Relaxed structures: BaTiV2O8

In BaTiV2O8, every V atom was replaced by Nb or Ta. Each began in the structure of BaTiV2O8, and the atoms and the lattice relaxed within its symmetry.

BaTiNb2O8 (C2/m), relaxed in PBEsol:
{"group": "C2/m", "cell": {"a": 8.997, "b": 5.857, "c": 7.505, "beta": 91.76}, "sites": [["Ba", "2a", 0, 0, 0], ["Nb", "4i", 0.1337, 0.5, 0.2943], ["O", "4i", 0.2017, 0.5, 0.0734], ["O", "4i", 0.2107, 0, 0.5411], ["O", "8j", 0.0186, 0.2333, 0.3133], ["Ti", "2c", 0, 0, 0.5]]}

BaTiNb2O8 (C2/m), relaxed in r2SCAN:
{"group": "C2/m", "cell": {"a": 8.952, "b": 5.87, "c": 7.593, "beta": 92.57}, "sites": [["Ba", "2a", 0, 0, 0], ["Nb", "4i", 0.1308, 0.5, 0.2958], ["O", "4i", 0.1968, 0.5, 0.0772], ["O", "4i", 0.2128, 0, 0.5383], ["O", "8j", 0.0153, 0.2337, 0.3149], ["Ti", "2c", 0, 0, 0.5]]}

BaTiTa2O8 (C2/m), relaxed in PBEsol:
{"group": "C2/m", "cell": {"a": 9.0, "b": 5.861, "c": 7.529, "beta": 91.65}, "sites": [["Ba", "2a", 0, 0, 0], ["O", "4i", 0.2028, 0.5, 0.073], ["O", "4i", 0.21, 0, 0.5414], ["O", "8j", 0.019, 0.2334, 0.3138], ["Ta", "4i", 0.1338, 0.5, 0.2945], ["Ti", "2c", 0, 0, 0.5]]}

BaTiTa2O8 (C2/m), relaxed in r2SCAN:
{"group": "C2/m", "cell": {"a": 8.961, "b": 5.868, "c": 7.614, "beta": 92.43}, "sites": [["Ba", "2a", 0, 0, 0], ["O", "4i", 0.1978, 0.5, 0.0764], ["O", "4i", 0.2118, 0, 0.5398], ["O", "8j", 0.0164, 0.234, 0.3155], ["Ta", "4i", 0.1312, 0.5, 0.2956], ["Ti", "2c", 0, 0, 0.5]]}

BaTiTa2O8 (C2/m), held on the lattice of BaTiV2O8, relaxed in HSE06:
{"group": "C2/m", "cell": {"a": 8.904, "b": 5.551, "c": 7.541, "beta": 92.38}, "sites": [["Ba", "2a", 0, 0, 0], ["O", "4i", 0.2014, 0.5, 0.077], ["O", "4i", 0.2124, 0, 0.5261], ["O", "8j", 0.0092, 0.2368, 0.3119], ["Ta", "4i", 0.1368, 0.5, 0.2982], ["Ti", "2c", 0, 0, 0.5]]}

BaTiTa2O8 (C2/m), held on the lattice of BaTiV2O8, relaxed in PBEsol:
{"group": "C2/m", "cell": {"a": 8.776, "b": 5.565, "c": 7.488, "beta": 92.86}, "sites": [["Ba", "2a", 0, 0, 0], ["O", "4i", 0.2004, 0.5, 0.077], ["O", "4i", 0.2163, 0, 0.5177], ["O", "8j", 0.0025, 0.2368, 0.3094], ["Ta", "4i", 0.1327, 0.5, 0.2995], ["Ti", "2c", 0, 0, 0.5]]}

BaTiTa2O8 (C2/m), held on the lattice of BaTiV2O8, relaxed in r2SCAN:
{"group": "C2/m", "cell": {"a": 8.728, "b": 5.575, "c": 7.58, "beta": 93.54}, "sites": [["Ba", "2a", 0, 0, 0], ["O", "4i", 0.1961, 0.5, 0.0798], ["O", "4i", 0.218, 0, 0.5176], ["O", "8j", 0.0005, 0.2371, 0.3113], ["Ta", "4i", 0.1304, 0.5, 0.2998], ["Ti", "2c", 0, 0, 0.5]]}
